Tetragonal Ti2Cr2Al7Ga5 from first principles

Ti2Cr2Al7Ga5 was derived from HfCrAl6 (P4/mmm; itself a constructed crystal) by replacing Hf by Ti, then replacing 41.7% of the Al by Ga in an ordered pattern.

Structure relaxed by PBEsol in the program GPAW. Also run on that structure: r2SCAN (VASP) and TM (VASP). Relaxed separately: the machine-learned potential MACE-MPA-0.

Computing times, on virtual CPUs of a shared Intel Xeon server
Method | k-points | One run
PBEsol (GPAW) | 6×6×6 | 6.2 min on 8 CPUs
r2SCAN (VASP) | 6×6×6 | not given
TM (VASP) | 6×6×6 | not given
MACE-MPA-0 | n/a | under 1 s on 1 CPU
PBEsol+DMFT (w2dynamics) | 6×6×6 | not given
One run is the wall time to compute the 16-atom cell from scratch, at fixed geometry with those k-points, plus any analysis of its bands, orbitals and charges, which differs between methods. DMFT's k-points and times are for primitive cells, which can have fewer atoms, and one run covers its bands and all the iterations of its loop.

TM is Tao and Mo's meta-GGA, which comes from an expansion of the density matrix. The density of states is a broadened average over interpolated bands, and can be 20% or more from the value at the Fermi level itself. The spins were started parallel, and another order may lie lower.

The crystal is tetragonal (I-42m). Its primitive cell in fractional coordinates:
a, b, c = 5.325, 5.325, 9.147 Å; α, β, γ = 106.92°, 106.92°, 90°
Al 0.25 0.25 0.5
Al 0.75 0.75 0.5
Al 0 0.5 0
Al 0.6208 0.1208 0.7423
Al 0.1215 0.6215 0.7423
Al 0.8785 0.8792 0.2577
Al 0.3792 0.3785 0.2577
Ga 0.5 0 0
Ga 0.3777 0.8777 0.2577
Ga 0.88 0.38 0.2577
Ga 0.12 0.1223 0.7423
Ga 0.6223 0.62 0.7423
Cr 0.2504 0.7504 0.5009
Cr 0.7496 0.2496 0.4991
Ti 0 0 0
Ti 0.5 0.5 0

At 0 K, MACE-MPA-0 finds no imaginary vibration in a supercell of 64 atoms.

Property | Method and value
Formation energy (eV/atom) | MACE-MPA-0 gives −0.240
Spin moment per atom (μB) | PBEsol gives 0.21, r2SCAN gives 0.29, TM gives 0.25
Volume per atom (Å³) | PBEsol gives 14.77, MACE-MPA-0 gives 14.95
Bulk modulus (GPa) | MACE-MPA-0 gives 113
Density of states within 0.4 eV of E_F (states/eV per atom) | PBEsol gives 0.45, r2SCAN gives 0.32, TM gives 0.40

It has no band gap in PBEsol, and the states at the Fermi level are mainly Cr d and Ti d. Dynamical mean-field theory (PBEsol+DMFT in w2dynamics; U = 4.5 eV and J = 0.7 eV on Cr d; U = 3.7 eV and J = 0.57 eV on Ti d) describes the paramagnet at 600 K. Such results depend on U and J. The paramagnet is a metal whose quasiparticles are damped, so its mass enhancement is rough. It has a mass enhancement of 3.7 and unscreened d moments of up to 1.7 μB.